Relaxed point defects in HfSeO (P213)

Each is one defect in a periodic cell, named by the atoms that it adds and removes. Nearby atoms may have rearranged, and its site needn't be the most stable one. Unless it was free, the lattice is the bulk crystal's, which may come from another functional.

N in place of one O atom (Hf16NO15Se16, charge +1), loosely relaxed in r2SCAN:
48
Lattice="5.806 -5.806 -5.806 5.806 5.806 -5.806 5.806 -5.806 5.806" pbc="T T T"
Hf 11.173 -2.459 -9.149
O 9.572 -2.032 -7.851
Se 12.529 -1.978 -6.738
O 7.84 0.868 -6.698
Hf 9.175 -3.348 -6.265
Hf 9.168 2.421 -6.248
Hf 6.281 -5.335 -5.361
Hf 12.065 -5.341 -5.393
Hf 6.264 0.437 -5.369
O 10.74 -3.793 -4.955
Se 15.441 -6.724 -4.875
O 4.98 -3.763 -4.934
Se 9.619 -0.93 -4.904
O 4.983 2.03 -4.927
O 6.667 -6.659 -3.783
O 12.446 -6.674 -3.802
Se 7.834 -3.779 -3.805
Se 13.599 -3.828 -3.844
O 6.653 -0.879 -3.795
O 12.459 -0.861 -3.776
Se 7.808 1.981 -3.848
Hf 11.149 -2.457 -3.355
Hf 5.341 -2.436 -3.338
Hf 8.264 -6.264 -2.458
Hf 14.041 -6.259 -2.488
Hf 8.258 -0.448 -2.471
O 9.568 -7.851 -2.035
Se 4.884 -4.881 -1.996
Se 10.7 -4.915 -1.978
O 3.732 -2.038 -2.018
N 9.602 -2 -1.973
Se 4.887 0.921 -1.988
Se 12.531 -7.782 -0.943
O 7.832 -4.95 -0.895
Se 6.706 -1.967 -0.935
Se 12.489 -1.949 -0.915
O 2.047 0.873 -0.873
O 7.863 0.874 -0.875
Hf 9.173 -9.161 -0.439
Hf 9.184 -3.388 -0.435
Hf 6.264 -5.367 0.43
Se 9.611 -6.744 0.927
O 4.959 -3.785 0.863
Se 3.794 -0.957 0.896
Se 7.79 -3.825 1.966
Hf 5.347 -2.46 2.451
Hf 8.247 -6.248 3.33
Se 4.908 -4.879 3.838

N in place of one O atom (Hf16NO15Se16, atomic moments summing to 0.7 μB), loosely relaxed in r2SCAN:
48
Lattice="5.806 -5.806 -5.806 5.806 5.806 -5.806 5.806 -5.806 5.806" pbc="T T T"
O 9.574 -2.028 -7.869
Se 10.672 0.924 -7.794
Se 12.532 -1.97 -6.751
O 7.845 -4.929 -6.676
O 13.653 -4.924 -6.675
O 7.833 0.876 -6.697
Hf 9.17 -3.343 -6.281
Hf 9.157 2.444 -6.26
Hf 12.055 -5.35 -5.389
Hf 6.27 -5.337 -5.362
Hf 6.256 0.448 -5.374
O 10.731 -3.788 -4.97
O 4.959 -3.76 -4.943
Se 9.625 -0.932 -4.905
O 4.962 2.039 -4.943
Se 13.587 -3.827 -3.853
Se 7.79 1.986 -3.86
O 6.671 -6.655 -3.783
O 12.466 -6.672 -3.801
Se 7.815 -3.785 -3.821
O 6.65 -0.874 -3.803
Hf 11.157 -2.448 -3.378
Hf 5.368 3.35 -3.36
Hf 5.342 -2.438 -3.347
Hf 8.265 -6.262 -2.461
Hf 14.052 -6.248 -2.484
Hf 8.242 -0.437 -2.467
O 9.574 -7.852 -2.044
Se 10.684 -4.899 -1.984
O 3.741 -2.03 -2.037
N 9.603 -1.997 -2.006
Se 4.876 0.928 -1.992
Se 12.535 -7.772 -0.955
O 7.826 -4.95 -0.897
Se 6.71 -1.967 -0.949
Se 12.507 -1.947 -0.938
Hf 9.165 -3.374 -0.452
Hf 9.16 -9.154 -0.445
Hf 6.257 -5.358 0.426
Se 9.621 -6.739 0.922
O 4.939 -3.78 0.856
Se 3.813 -0.947 0.911
Se 9.645 -0.923 0.911
O 6.669 -6.653 2.024
Se 7.778 -3.821 1.953
Hf 5.354 -2.456 2.441
Hf 8.254 -6.236 3.33
Se 4.888 -4.885 3.841
